Relaxed structures: P-4m2 Ga2AsP(001) [zincblende (100)] on Cmc21 SrBi2Ta2O9(100)

2 cells of Ga2AsP(001) on 1 of SrBi2Ta2O9(100), with [110] along [001]; the film is strained by +0.0% and −0.3% in the plane and +0.2% along its normal. The learned potential PET-MAD placed the film on the substrate, for up to three pairs of terminations. DFT then relaxed up to 6 Å on each side of the interface, with the rest of the substrate held and the rest of the film rigid, and the same atoms of each slab alone.

The strained slab of P-4m2 Ga2AsP(001) [zincblende (100)] alone (8 As, 16 Ga and 8 P atoms), relaxed in r2SCAN+rVV10:
32
Lattice="5.518 0 0 0 5.5331 0 0 0 33.6" pbc="T T F"
Ga 2.412 1.639 6.774
P 3.953 0.097 6.942
P 0.872 3.183 6.942
Ga 5.172 1.64 8.375
Ga 2.413 4.406 8.374
As 1.031 0.253 9.832
As 3.795 3.026 9.833
Ga 2.413 1.639 11.266
Ga 5.172 4.406 11.272
P 3.792 0.256 12.609
P 1.033 3.022 12.609
Ga 5.172 1.639 13.954
Ga 2.413 4.405 13.954
As 1.033 0.256 15.396
As 3.792 3.022 15.396
Ga 2.413 1.639 16.839
Ga 5.172 4.405 16.839
P 3.792 0.256 18.184
P 1.033 3.022 18.184
Ga 5.172 1.639 19.528
Ga 2.413 4.405 19.528
As 1.033 0.256 20.971
As 3.792 3.022 20.971
Ga 2.413 1.639 22.413
Ga 5.172 4.405 22.413
P 3.803 0.255 23.746
P 1.034 3.033 23.746
Ga 5.17 1.652 25.121
Ga 2.411 4.415 25.121
As 1.262 0.497 26.648
As 3.562 2.807 26.647
Ga 5.173 4.418 26.765

The interface (8 As, 8 Bi, 16 Ga, 36 O, 8 P, 4 Sr and 8 Ta atoms), relaxed in r2SCAN+rVV10:
88
Lattice="5.518 0 0 0 5.5331 0 0 0 60.48" pbc="T T F"
O 1.394 0.342 6.723
O 4.155 5.213 6.723
Bi 5.297 0.95 7.833
Bi 2.537 4.596 7.821
O 2.872 0.779 9.134
O 0.115 4.758 9.134
Ta 2.834 1.353 10.935
O 4.294 2.709 10.873
O 1.533 2.82 10.879
Ta 0.074 4.178 10.934
O 1.445 0.042 11.394
O 4.205 5.49 11.395
Sr 0.034 1.392 13.011
O 2.891 1.611 13.011
O 0.132 3.922 13.011
Sr 2.792 4.141 13.011
O 1.41 0.084 14.724
O 4.169 5.449 14.724
Ta 2.833 1.373 15.113
O 4.364 2.648 15.112
O 1.605 2.885 15.112
Ta 0.073 4.16 15.113
O 2.911 1.032 16.961
O 0.152 4.501 16.961
Bi 5.305 1.216 17.956
Bi 2.546 4.317 17.956
O 1.296 0.055 19.232
O 4.055 2.712 19.167
O 1.296 2.821 19.167
O 4.055 5.478 19.232
Bi 2.546 1.55 20.444
Bi 5.305 3.983 20.444
O 0.152 1.734 21.438
O 2.911 3.799 21.438
O 1.605 0.118 23.287
Ta 0.073 1.393 23.287
Ta 2.833 4.14 23.287
O 4.364 5.415 23.287
O 4.169 2.682 23.676
O 1.41 2.851 23.676
O 0.132 1.156 25.388
Sr 2.792 1.375 25.388
Sr 0.034 4.158 25.388
O 2.891 4.378 25.388
O 4.218 2.733 27.038
O 1.436 2.796 27.071
O 1.492 0.023 27.51
Ta 0.061 1.385 27.471
Ta 2.811 4.114 27.486
O 4.282 5.481 27.475
O 0.071 1.886 29.322
O 3.012 3.715 29.294
Bi 5.239 3.892 29.923
O 1.273 4.003 31.541
Bi 2.493 2.172 31.691
O 4.357 3.173 31.768
Ga 0.088 3.98 33.066
As 4.202 0.165 33.908
As 1.641 2.606 34.251
Ga 0.183 1.153 35.547
Ga 3.094 4.148 35.474
P 4.415 2.686 36.835
P 1.642 5.399 36.876
Ga 3.018 1.299 38.181
Ga 0.264 4.031 38.209
As 1.641 2.664 39.631
As 4.4 5.431 39.631
Ga 0.261 1.281 41.073
Ga 3.02 4.048 41.073
P 4.4 2.664 42.418
P 1.641 5.431 42.418
Ga 3.02 1.281 43.762
Ga 0.261 4.048 43.762
As 1.641 2.664 45.205
As 4.4 5.431 45.205
Ga 0.261 1.281 46.647
Ga 3.02 4.048 46.647
P 4.4 2.664 47.992
P 1.641 5.431 47.992
Ga 3.02 1.281 49.337
Ga 0.261 4.048 49.337
As 1.641 2.666 50.765
As 4.402 5.432 50.765
Ga 0.263 1.281 52.229
Ga 3.022 4.05 52.229
P 4.563 2.825 53.656
P 1.481 5.271 53.657
Ga 3.023 1.281 53.769

The strained slab of P-4m2 Ga2AsP(001) [zincblende (100)] alone (8 As, 16 Ga and 8 P atoms), relaxed in r2SCAN+rVV10:
32
Lattice="5.518 0 0 0 5.5331 0 0 0 33.6" pbc="T T F"
Ga 0.246 4.053 6.788
As 4.16 0.131 6.946
As 1.854 2.445 6.946
Ga 0.249 1.287 8.487
Ga 3.008 4.054 8.488
P 4.393 2.675 9.847
P 1.625 5.433 9.848
Ga 3.009 1.288 11.183
Ga 0.25 4.054 11.191
As 1.629 2.671 12.623
As 4.388 5.437 12.623
Ga 0.25 1.287 14.065
Ga 3.009 4.054 14.065
P 4.388 2.671 15.41
P 1.629 5.437 15.41
Ga 3.009 1.287 16.755
Ga 0.25 4.054 16.755
As 1.629 2.671 18.197
As 4.388 5.437 18.197
Ga 0.25 1.287 19.639
Ga 3.009 4.054 19.639
P 4.388 2.671 20.984
P 1.629 5.437 20.984
Ga 3.009 1.287 22.329
Ga 0.25 4.054 22.329
As 1.629 2.672 23.758
As 4.391 5.438 23.757
Ga 0.251 1.288 25.221
Ga 3.01 4.057 25.222
P 4.551 2.832 26.649
P 1.469 5.278 26.65
Ga 3.011 1.287 26.761
